Relaxed structures: TiMnTe4

One point defect at a time was put into TiMnTe4: Ti vacancy; Mn vacancy; Ti-on-Te antisite (next to 3 Mn). The perfect cell has 24 atoms. Its lattice was held, and the atoms relaxed.

TiMnTe4 (P-3m1), spin-polarized, relaxed in r2SCAN+rVV10:
{"group": "P-3m1", "cell": {"a": 3.834, "c": 12.779}, "sites": [["Mn", "1a", 0, 0, 0], ["Te", "2d", "1/3", "2/3", 0.3692], ["Te", "2d", "1/3", "2/3", 0.8801], ["Ti", "1b", 0, 0, 0.5]]}

TiMnTe4 (P-3m1), spin-polarized, relaxed in rVV10:
{"group": "P-3m1", "cell": {"a": 3.852, "c": 12.741}, "sites": [["Mn", "1a", 0, 0, 0], ["Te", "2d", "1/3", "2/3", 0.12], ["Te", "2d", "1/3", "2/3", 0.634], ["Ti", "1b", 0, 0, 0.5]]}

A neutral Ti vacancy in TiMnTe4 (P-3m1), 24-atom cell, spin-polarized, relaxed in r2SCAN+rVV10:
{"group": "P-3m1", "cell": {"a": 7.667, "c": 12.779}, "sites": [["Mn", "1a", 0, 0, 0], ["Mn", "3e", 0, 0.5, 0], ["Te", "2d", "1/3", "2/3", 0.3681], ["Te", "2d", "1/3", "2/3", 0.8764], ["Te", "6i", 0.1666, 0.3333, 0.1193], ["Te", "6i", 0.168, 0.336, 0.6253], ["Ti", "3f", 0, 0.5, 0.5]]}

A neutral Ti vacancy in TiMnTe4 (P-3m1), 24-atom cell, spin-polarized, relaxed in rVV10:
{"group": "P-3m1", "cell": {"a": 7.705, "c": 12.741}, "sites": [["Mn", "1a", 0, 0, 0], ["Mn", "3e", 0, 0.5, 0], ["Te", "2d", "1/3", "2/3", 0.3655], ["Te", "2d", "1/3", "2/3", 0.8755], ["Te", "6i", 0.1665, 0.333, 0.6282], ["Te", "6i", 0.1667, 0.3335, 0.1204], ["Ti", "3f", 0, 0.5, 0.5]]}

A neutral Mn vacancy in TiMnTe4 (P-3m1), 24-atom cell, spin-polarized, relaxed in r2SCAN+rVV10:
{"group": "P-3m1", "cell": {"a": 7.667, "c": 12.779}, "sites": [["Mn", "3e", 0, 0.5, 0], ["Te", "2d", "1/3", "2/3", 0.3692], ["Te", "2d", "1/3", "2/3", 0.8813], ["Te", "6i", 0.1666, 0.3332, 0.6312], ["Te", "6i", 0.1698, 0.3396, 0.1151], ["Ti", "1b", 0, 0, 0.5], ["Ti", "3f", 0, 0.5, 0.5]]}

A neutral Mn vacancy in TiMnTe4 (P-3m1), 24-atom cell, spin-polarized, relaxed in rVV10:
{"group": "P-3m1", "cell": {"a": 7.705, "c": 12.741}, "sites": [["Mn", "3e", 0, 0.5, 0], ["Te", "2d", "1/3", "2/3", 0.3656], ["Te", "2d", "1/3", "2/3", 0.88], ["Te", "6i", 0.1666, 0.3333, 0.6342], ["Te", "6i", 0.1701, 0.3402, 0.1163], ["Ti", "1b", 0, 0, 0.5], ["Ti", "3f", 0, 0.5, 0.5]]}

A neutral Ti-on-Te antisite (next to 3 Mn) in TiMnTe4 (P-3m1), 24-atom cell, spin-polarized, relaxed in r2SCAN+rVV10 (doubtful):
{"group": "P3m1", "cell": {"a": 7.667, "c": 12.779}, "sites": [["Mn", "1b", "1/3", "2/3", 0.0138], ["Mn", "3d", 0.3801, 0.19, 0.9987], ["Te", "1a", 0, 0, 0.6316], ["Te", "1c", "2/3", "1/3", 0.3699], ["Te", "1c", "2/3", "1/3", 0.8525], ["Te", "3d", 0.0035, 0.5018, 0.6281], ["Te", "3d", 0.161, 0.322, 0.8996], ["Te", "3d", 0.1642, 0.3284, 0.3664], ["Te", "3d", 0.5019, 0.0038, 0.1313], ["Ti", "1a", 0, 0, 0.0659], ["Ti", "1b", "1/3", "2/3", 0.4947], ["Ti", "3d", 0.3332, 0.1666, 0.4998]]}

A neutral Ti-on-Te antisite (next to 3 Mn) in TiMnTe4 (P-3m1), 24-atom cell, spin-polarized, relaxed in rVV10 (doubtful):
{"group": "P3m1", "cell": {"a": 7.705, "c": 12.741}, "sites": [["Mn", "1b", "1/3", "2/3", 0.0129], ["Mn", "3d", 0.3708, 0.1854, 0.9998], ["Te", "1a", 0, 0, 0.6365], ["Te", "1c", "2/3", "1/3", 0.3681], ["Te", "1c", "2/3", "1/3", 0.8588], ["Te", "3d", 0.0028, 0.5014, 0.6333], ["Te", "3d", 0.164, 0.328, 0.8953], ["Te", "3d", 0.1644, 0.3288, 0.3649], ["Te", "3d", 0.5026, 0.0052, 0.1291], ["Ti", "1a", 0, 0, 0.0563], ["Ti", "1b", "1/3", "2/3", 0.4963], ["Ti", "3d", 0.3331, 0.1666, 0.5014]]}
